Relaxed point defects in CuBe2 (Fd-3m)

Each is one defect in a periodic cell, named by the atoms that it adds and removes. Nearby atoms may have rearranged, and its site needn't be the most stable one. Unless it was free, the lattice is the bulk crystal's, which may come from another functional.

One interstitial H atom (Be32Cu16H), relaxed in r2SCAN with the lattice free:
49
Lattice="-5.9861 5.9837 -0.0049 0 -5.9787 -5.9787 -5.9846 -0.0035 5.9822" pbc="T T T"
Be -1.496 -5.954 -4.477
Be -2.985 -4.477 -4.489
Be -4.479 -2.983 -4.498
Be -5.97 -1.491 -4.483
Cu -0.749 -3.729 -3.753
Cu -3.746 -0.737 -3.759
Be -2.985 -2.992 -3.005
Be -5.989 0.007 -3.002
Cu -5.245 -2.234 -2.254
Cu -8.232 0.757 -2.26
Be -3.048 -1.48 -1.565
Be -4.476 -5.968 -1.514
Be -1.496 -3.004 -1.528
Be -4.512 0.014 -1.517
Be -5.989 1.499 -1.51
Cu -3.746 -3.729 -0.761
Cu -6.75 -0.738 -0.764
Cu -0.652 -0.706 -0.797
Cu -3.746 2.256 -0.766
H -2.151 -1.176 -0.327
Be -7.484 -4.464 -0.009
Be -5.995 -2.982 -0.013
Be -4.53 -1.481 -0.022
Be -8.98 0.005 -0.017
Be -3.048 0.062 -0.023
Be -7.489 1.5 -0.017
Be -5.97 2.98 -0.012
Cu -8.232 -2.237 0.734
Cu -11.228 0.76 0.737
Cu -5.245 0.751 0.731
Cu -8.238 3.654 0.822
Be -4.502 -2.987 1.484
Be -5.995 -1.49 1.479
Be -7.487 0.005 1.477
Be -8.994 1.487 1.484
Cu -3.746 -0.742 2.226
Cu -6.717 2.238 2.238
Be -7.484 -1.494 2.961
Be -5.983 0.011 2.965
Be -10.488 1.502 2.973
Be -4.486 1.501 2.974
Be -8.994 2.992 2.989
Be -7.489 4.493 2.975
Cu -8.236 0.767 3.709
Cu -11.228 3.739 3.716
Be -5.983 1.511 4.465
Be -7.487 2.999 4.471
Be -8.98 4.493 4.47
Be -10.473 4.49 5.964
